Relaxed surfaces of La2PSe (R-3m)

Miller indices refer to the conventional cell with roughly a = 4.3 Å, c = 21.2 Å. A slab's termination, or an adsorbate's site, needn't be the most stable one. Unless it was free, the lattice is the bulk crystal's, which may come from another functional.

A (10-14) slab (6 La, 3 P and 3 Se atoms), relaxed in RPBE:
12
Lattice="4.3125 0 0 0 8.7171 0 0 0 21.9185" pbc="T T F"
Se 2.156 2.221 7.753
P 2.156 6.537 7.913
La 0 4.508 7.994
La 0 8.628 8.075
P 0 0 10.959
La 2.156 2.051 10.966
Se 0 4.359 10.959
La 2.156 6.666 10.952
La 0 0.089 13.843
La 0 4.209 13.925
P 2.156 2.18 14.006
Se 2.156 6.496 14.165

A (10-14) slab with N added as an adsorbate (12 La, 1 N, 6 P and 6 Se atoms), relaxed in RPBE with the first 16 atoms held:
25
Lattice="8.6249 0 0 0 8.7171 0 0 0 21.9185" pbc="T T F"
Se 2.156 2.221 6.503
Se 6.469 2.221 6.503
La 0 4.508 6.744
La 4.312 4.508 6.744
P 2.156 6.537 6.663
P 6.469 6.537 6.663
La 0 8.628 6.825
La 4.312 8.628 6.825
P 0 0 9.709
P 4.312 0 9.709
La 2.156 2.051 9.716
La 6.469 2.051 9.716
Se 0 4.359 9.709
Se 4.312 4.359 9.709
La 2.156 6.666 9.702
La 6.469 6.666 9.702
La 4.37 0.038 12.597
P 6.344 2.185 12.661
La 4.369 4.274 12.669
La 0.05 0.219 12.769
P 2.313 2.163 12.776
La 0.054 4.075 12.848
Se 2.177 6.503 12.905
Se 6.5 6.507 12.947
N 0.855 2.15 13.744

A (10-14) slab with N added as an adsorbate (12 La, 1 N, 6 P and 6 Se atoms), relaxed in RPBE with the first 16 atoms held:
25
Lattice="8.6249 0 0 0 8.7171 0 0 0 21.9185" pbc="T T F"
Se 2.156 2.221 6.503
Se 6.469 2.221 6.503
La 0 4.508 6.744
La 4.312 4.508 6.744
P 2.156 6.537 6.663
P 6.469 6.537 6.663
La 0 8.628 6.825
La 4.312 8.628 6.825
P 0 0 9.709
P 4.312 0 9.709
La 2.156 2.051 9.716
La 6.469 2.051 9.716
Se 0 4.359 9.709
Se 4.312 4.359 9.709
La 2.156 6.666 9.702
La 6.469 6.666 9.702
N 2.156 1.022 11.929
La 0.078 0.226 12.62
La 4.234 0.226 12.62
P 6.469 2.307 12.733
La 4.384 4.372 12.68
La 8.553 4.372 12.68
P 2.156 2.467 12.949
Se 6.469 6.631 12.921
Se 2.156 6.492 12.986
